Relaxed crystal structures

TlSbSe2 (Pm), relaxed in r2SCAN+rVV10:
{"group": "Pm", "cell": {"a": 4.5, "b": 4.147, "c": 6.531, "beta": 106.17}, "sites": [["Sb", "1a", 0, 0, 0], ["Se", "1a", 0.0837, 0, 0.3928], ["Se", "1b", 0.3779, 0.5, -0.0324], ["Tl", "1b", 0.6216, 0.5, 0.5068]]}

KSbSe2 (Pm), relaxed in r2SCAN+rVV10:
{"group": "Pm", "cell": {"a": 4.602, "b": 4.196, "c": 6.545, "beta": 105.09}, "sites": [["Sb", "1a", 0, 0, 0], ["Se", "1a", 0.0982, 0, 0.387], ["Se", "1b", 0.3439, 0.5, -0.064], ["K", "1b", 0.6353, 0.5, 0.4935]]}

TlSbTeSe (Pm), relaxed in r2SCAN+rVV10:
{"group": "Pm", "cell": {"a": 4.458, "b": 4.417, "c": 6.717, "beta": 108.12}, "sites": [["Sb", "1a", 0, 0, 0], ["Se", "1a", 0.1472, 0, 0.389], ["Te", "1b", 0.4131, 0.5, -0.0664], ["Tl", "1b", 0.6867, 0.5, 0.4705]]}

KSbTeSe (Pm), relaxed in r2SCAN+rVV10:
{"group": "Pm", "cell": {"a": 4.571, "b": 4.413, "c": 6.894, "beta": 106.79}, "sites": [["Sb", "1a", 0, 0, 0], ["Se", "1a", 0.1385, 0, 0.3743], ["Te", "1b", 0.3715, 0.5, -0.0862], ["K", "1b", 0.675, 0.5, 0.4638]]}

CsSbTeSe (Pm), relaxed in r2SCAN+rVV10:
{"group": "Pm", "cell": {"a": 5.146, "b": 4.343, "c": 7.324, "beta": 106.71}, "sites": [["Sb", "1a", 0, 0, 0], ["Se", "1a", 0.0891, 0, 0.3471], ["Te", "1b", 0.3403, 0.5, -0.0679], ["Cs", "1b", 0.6478, 0.5, 0.4944]]}

TlSbSeS (Pm), relaxed in r2SCAN+rVV10:
{"group": "Pm", "cell": {"a": 4.355, "b": 4.116, "c": 6.511, "beta": 106.09}, "sites": [["Sb", "1a", 0, 0, 0], ["S", "1a", 0.104, 0, 0.3737], ["Se", "1b", 0.3897, 0.5, -0.046], ["Tl", "1b", 0.6475, 0.5, 0.49]]}

TlSbTeSe (Cm), relaxed in r2SCAN+rVV10:
{"group": "Cm", "cell": {"a": 12.782, "b": 4.372, "c": 4.508, "beta": 89.81}, "sites": [["Sb", "2a", 0, 0, 0], ["Se", "2a", 0.1943, 0, -0.0364], ["Te", "2a", 0.467, 0, 0.4432], ["Tl", "2a", 0.7348, 0, 0.4688]]}

TlSbTeSe (R3m), relaxed in r2SCAN+rVV10:
{"group": "R3m", "cell": {"a": 4.296, "c": 23.159}, "sites": [["Tl", "3a", 0, 0, 0], ["Se", "3a", 0, 0, 0.25], ["Sb", "3a", 0, 0, 0.5146], ["Te", "3a", 0, 0, 0.7726]]}

TlSbTeSe (P21/m), relaxed in r2SCAN+rVV10:
{"group": "P2_1/m", "cell": {"a": 9.144, "b": 4.316, "c": 6.729, "beta": 112.21}, "sites": [["Sb", "2e", 0.8021, 0.25, 0.7898], ["Se", "2e", 0.9532, 0.25, 0.202], ["Te", "2e", 0.4165, 0.25, 0.2046], ["Tl", "2e", 0.263, 0.25, 0.686]]}

TlSbTeSe (P21/m), relaxed in r2SCAN+rVV10:
{"group": "P2_1/m", "cell": {"a": 9.203, "b": 4.268, "c": 6.616, "beta": 110.78}, "sites": [["Sb", "2e", 0.7981, 0.25, 0.7867], ["Te", "2e", 0.9538, 0.25, 0.2364], ["Se", "2e", 0.3984, 0.25, 0.1982], ["Tl", "2e", 0.3302, 0.25, 0.7076]]}
